Relaxed surfaces of Zr5Sc10Ru10MgAg9 (I4)

Miller indices refer to the conventional cell with roughly a = 7.3 Å, c = 22.9 Å. A slab's termination, or an adsorbate's site, needn't be the most stable one. Unless it was free, the lattice is the bulk crystal's, which may come from another functional.

A (001) slab (9 Ag, 1 Mg, 10 Ru, 10 Sc and 5 Zr atoms), relaxed in RPBE with the first 15 atoms held:
35
Lattice="7.4186 0 0 0 7.4186 0 0 0 25.2694" pbc="T T F"
Mg 0 0 5.962
Ag 2.878 1.425 6.273
Ag 5.994 2.878 6.273
Ag 1.425 4.54 6.273
Ag 4.54 5.994 6.273
Sc 5.183 0.747 8.265
Sc 0.747 2.235 8.265
Sc 3.709 3.709 8.252
Sc 6.672 5.183 8.265
Sc 2.235 6.672 8.265
Ru 0 0 9.834
Ru 2.969 1.487 9.856
Ru 5.932 2.969 9.856
Ru 1.487 4.449 9.856
Ru 4.449 5.932 9.856
Zr 5.194 0.742 11.492
Zr 0.742 2.225 11.492
Zr 3.709 3.709 11.489
Zr 6.677 5.194 11.492
Zr 2.225 6.677 11.492
Ru 0 0 13.121
Ru 2.966 1.483 13.125
Ru 5.936 2.966 13.125
Ru 1.483 4.452 13.125
Ru 4.452 5.936 13.125
Sc 5.191 0.743 14.72
Sc 0.743 2.227 14.72
Sc 3.709 3.709 14.72
Sc 6.676 5.191 14.72
Sc 2.227 6.676 14.72
Ag 0 0 16.682
Ag 2.974 1.481 16.688
Ag 5.938 2.974 16.688
Ag 1.481 4.444 16.688
Ag 4.444 5.938 16.688

A (001) slab with H added as an adsorbate (9 Ag, 1 H, 1 Mg, 10 Ru, 10 Sc and 5 Zr atoms), relaxed in RPBE with the first 20 atoms held:
36
Lattice="7.4186 0 0 0 7.4186 0 0 0 25.2694" pbc="T T F"
Ag 0 0 6.092
Ag 2.975 1.483 6.089
Ag 5.936 2.975 6.089
Ag 1.483 4.443 6.089
Ag 4.443 5.936 6.089
Sc 5.191 0.744 8.056
Sc 0.744 2.227 8.056
Sc 3.709 3.709 8.065
Sc 6.675 5.191 8.056
Sc 2.227 6.675 8.056
Ru 0 0 9.658
Ru 2.967 1.479 9.657
Ru 5.94 2.967 9.657
Ru 1.479 4.452 9.657
Ru 4.452 5.94 9.657
Zr 5.194 0.742 11.279
Zr 0.742 2.225 11.279
Zr 3.709 3.709 11.299
Zr 6.677 5.194 11.279
Zr 2.225 6.677 11.279
Ru 0.005 0 12.932
Ru 2.971 1.485 12.921
Ru 5.926 2.979 12.908
Ru 1.488 4.444 12.911
Ru 4.443 5.933 12.904
Sc 5.178 0.792 14.47
Sc 0.756 2.193 14.476
Sc 6.667 5.191 14.462
Sc 3.676 3.759 14.58
Sc 2.272 6.591 14.576
H 3.014 5.18 16.146
Ag 2.895 1.408 16.474
Ag 6.067 2.905 16.466
Ag 1.214 4.417 16.506
Ag 4.714 6.114 16.493
Mg 7.315 7.395 16.775

A (001) slab with H added as an adsorbate (9 Ag, 1 H, 1 Mg, 10 Ru, 10 Sc and 5 Zr atoms), relaxed in RPBE with the first 20 atoms held:
36
Lattice="7.4186 0 0 0 7.4186 0 0 0 25.2694" pbc="T T F"
Ag 0 0 6.092
Ag 2.975 1.483 6.089
Ag 5.936 2.975 6.089
Ag 1.483 4.443 6.089
Ag 4.443 5.936 6.089
Sc 5.191 0.744 8.056
Sc 0.744 2.227 8.056
Sc 3.709 3.709 8.065
Sc 6.675 5.191 8.056
Sc 2.227 6.675 8.056
Ru 0 0 9.658
Ru 2.967 1.479 9.657
Ru 5.94 2.967 9.657
Ru 1.479 4.452 9.657
Ru 4.452 5.94 9.657
Zr 5.194 0.742 11.279
Zr 0.742 2.225 11.279
Zr 3.709 3.709 11.299
Zr 6.677 5.194 11.279
Zr 2.225 6.677 11.279
Ru 0 0 12.932
Ru 2.973 1.488 12.92
Ru 5.931 2.973 12.92
Ru 1.488 4.446 12.92
Ru 4.446 5.931 12.92
Sc 5.188 0.724 14.487
Sc 0.724 2.231 14.487
Sc 6.695 5.188 14.487
Sc 2.231 6.695 14.487
Sc 3.709 3.709 14.562
Ag 2.87 1.455 16.451
Ag 5.963 2.87 16.451
Ag 1.455 4.549 16.451
Ag 4.549 5.963 16.451
H 3.709 3.709 16.694
Mg 0 0 16.77

A (001) slab (9 Ag, 1 Mg, 10 Ru, 10 Sc and 5 Zr atoms), relaxed in RPBE with the first 20 atoms held:
35
Lattice="7.4186 0 0 0 7.4186 0 0 0 25.2694" pbc="T T F"
Ag 0 0 6.092
Ag 2.975 1.483 6.089
Ag 5.936 2.975 6.089
Ag 1.483 4.443 6.089
Ag 4.443 5.936 6.089
Sc 5.191 0.744 8.056
Sc 0.744 2.227 8.056
Sc 3.709 3.709 8.065
Sc 6.675 5.191 8.056
Sc 2.227 6.675 8.056
Ru 0 0 9.658
Ru 2.967 1.479 9.657
Ru 5.94 2.967 9.657
Ru 1.479 4.452 9.657
Ru 4.452 5.94 9.657
Zr 5.194 0.742 11.279
Zr 0.742 2.225 11.279
Zr 3.709 3.709 11.299
Zr 6.677 5.194 11.279
Zr 2.225 6.677 11.279
Ru 2.974 1.487 12.924
Ru 5.932 2.975 12.924
Ru 1.488 4.445 12.925
Ru 4.445 5.931 12.924
Ru 0.001 0 12.95
Sc 5.185 0.748 14.504
Sc 0.749 2.238 14.505
Sc 3.711 3.711 14.517
Sc 6.674 5.183 14.504
Sc 2.238 6.674 14.505
Ag 2.891 1.439 16.502
Ag 5.986 2.873 16.501
Ag 1.437 4.546 16.498
Ag 4.541 5.992 16.501
Mg 0.001 7.418 16.813
